Relaxed structures: Ca0.5Pb0.5ZrO3/SrSnO3 on LaScO3(001)

Each layer is strained to the substrate's lattice, and an alloy is one ordered cell. In a superlattice, the layers' middles were held while the interfaces relaxed.

Bulk Ca0.5Pb0.5ZrO3, strained in its (001) plane, started from a⁻a⁻c⁺ tilts (Ca0.5Pb0.5ZrO3), relaxed in r2SCAN:
{"group": "P2_1/m", "cell": {"a": 5.733, "b": 8.174, "c": 5.733, "beta": 90.0}, "sites": [["Ca", "2e", 0.4922, 0.25, 0.0392], ["O", "2e", 0.0977, 0.75, 0.0027], ["O", "2e", 0.4231, 0.75, 0.5429], ["O", "4f", 0.2107, 0.0437, 0.2891], ["O", "4f", 0.3005, 0.0509, 0.7996], ["Pb", "2e", 0.0093, 0.25, 0.5235], ["Zr", "2a", 0, 0, 0], ["Zr", "2d", 0.5, 0, 0.5]]}

Bulk Ca0.5Pb0.5ZrO3, strained in its (001) plane, started from a⁻a⁻c⁻ tilts (Ca0.5Pb0.5ZrO3), relaxed in r2SCAN:
{"group": "P2/c", "cell": {"a": 5.733, "b": 5.733, "c": 8.253, "beta": 90.12}, "sites": [["Ca", "2f", 0.5, 0.4924, 0.75], ["O", "2e", 0, 0.4372, 0.75], ["O", "2f", 0.5, 0.0815, 0.75], ["O", "4g", 0.2036, 0.2033, 0.0312], ["O", "4g", 0.3068, 0.3065, 0.4633], ["Pb", "2e", 0, 0.0057, 0.75], ["Zr", "2c", 0, 0.5, 0], ["Zr", "2d", 0.5, 0, 0]]}

A superlattice of the two layers (5 Ca, 72 O, 6 Pb, 13 Sn, 13 Sr and 11 Zr atoms), relaxed in r2SCAN:
120
Lattice="5.733 0 0 0 5.733 0 0 0 48.7349" pbc="T T T"
Zr 0.013 0.018 0.035
Sn 2.841 2.861 0.019
O 4.45 4.112 0.311
O 4.003 1.186 0.367
Pb 5.677 2.777 2.012
O 2.442 3.09 2.04
Ca 2.898 5.506 2.031
O 0.536 0.019 2.059
O 3.995 1.134 3.671
O 4.534 4.065 3.745
Zr 5.722 0.007 4.099
Zr 2.867 2.862 4.083
O 1.199 1.662 4.444
O 1.722 4.584 4.487
Ca 2.817 0.222 6.127
O 3.302 2.618 6.126
Pb 0.051 3.002 6.127
O 5.169 5.723 6.135
O 1.208 1.657 7.817
O 1.723 4.584 7.758
Zr 0 0 8.174
Zr 2.866 2.866 8.174
O 4.525 4.076 8.532
O 4.01 1.149 8.591
O 0.56 0.016 10.218
Pb 5.68 2.732 10.218
O 2.426 3.112 10.218
Ca 2.911 5.508 10.218
O 4.01 1.149 11.846
O 4.525 4.076 11.904
Zr 0 0 12.262
Zr 2.866 2.866 12.262
O 1.208 1.657 12.619
O 1.723 4.584 12.678
Ca 2.822 0.225 14.305
O 3.307 2.621 14.305
Pb 0.053 3.001 14.305
O 5.173 5.717 14.305
O 1.721 4.584 15.934
O 1.203 1.662 15.986
Zr 5.726 0.005 16.339
Zr 2.87 2.866 16.342
O 4.528 4.073 16.699
O 4.002 1.141 16.76
O 0.551 0.034 18.378
Pb 5.696 2.746 18.4
O 2.436 3.095 18.381
Ca 2.904 5.503 18.399
O 3.994 1.139 20.068
O 4.501 4.098 20.085
Zr 2.859 2.863 20.42
Zr 0.014 5.731 20.407
O 1.185 1.682 20.749
O 1.691 4.562 20.727
Sr 2.838 0.145 22.509
O 3.233 2.784 22.499
Pb 0.065 2.954 22.536
O 5.354 5.718 22.494
O 1.265 1.605 24.233
O 1.627 4.489 24.246
Sn 2.884 2.87 24.525
Sn 5.722 5.725 24.515
O 4.123 1.26 24.829
O 4.463 4.142 24.851
O 0.396 0.083 26.532
Sr 5.703 2.713 26.544
O 2.47 2.938 26.536
Sr 2.896 5.585 26.546
O 4.122 1.256 28.265
O 4.481 4.121 28.263
Sn 0.001 0 28.548
Sn 2.867 2.866 28.55
O 1.254 1.611 28.84
O 1.614 4.478 28.837
Sr 2.837 0.151 30.565
O 3.258 2.789 30.564
Sr 0.031 3.018 30.565
O 5.343 5.654 30.563
O 1.25 1.615 32.29
O 1.616 4.481 32.29
Sn 0 0 32.578
Sn 2.866 2.866 32.578
O 4.117 1.252 32.865
O 4.483 4.118 32.865
O 0.388 0.078 34.597
Sr 5.702 2.715 34.597
O 2.478 2.944 34.597
Sr 2.898 5.582 34.597
O 4.117 1.252 36.33
O 4.483 4.118 36.33
Sn 0 0 36.617
Sn 2.866 2.866 36.617
O 1.25 1.615 36.905
O 1.616 4.481 36.905
Sr 2.835 0.151 38.637
O 3.255 2.789 38.637
Sr 0.031 3.018 38.637
O 5.345 5.655 38.637
O 1.25 1.615 40.37
O 1.616 4.481 40.366
Sn 0.001 0 40.655
Sn 2.867 2.867 40.657
O 4.118 1.253 40.943
O 4.484 4.119 40.942
O 0.393 0.074 42.675
Sr 5.704 2.717 42.67
O 2.478 2.95 42.676
Sr 2.899 5.582 42.673
O 4.122 1.258 44.39
O 4.485 4.119 44.405
Sn 5.732 0.004 44.691
Sn 2.875 2.866 44.698
O 1.261 1.611 44.979
O 1.616 4.476 44.99
Sr 2.84 0.154 46.708
O 3.282 2.771 46.724
Sr 0.043 3.038 46.677
O 5.353 5.676 46.706
O 1.226 1.647 48.416
O 1.617 4.481 48.42
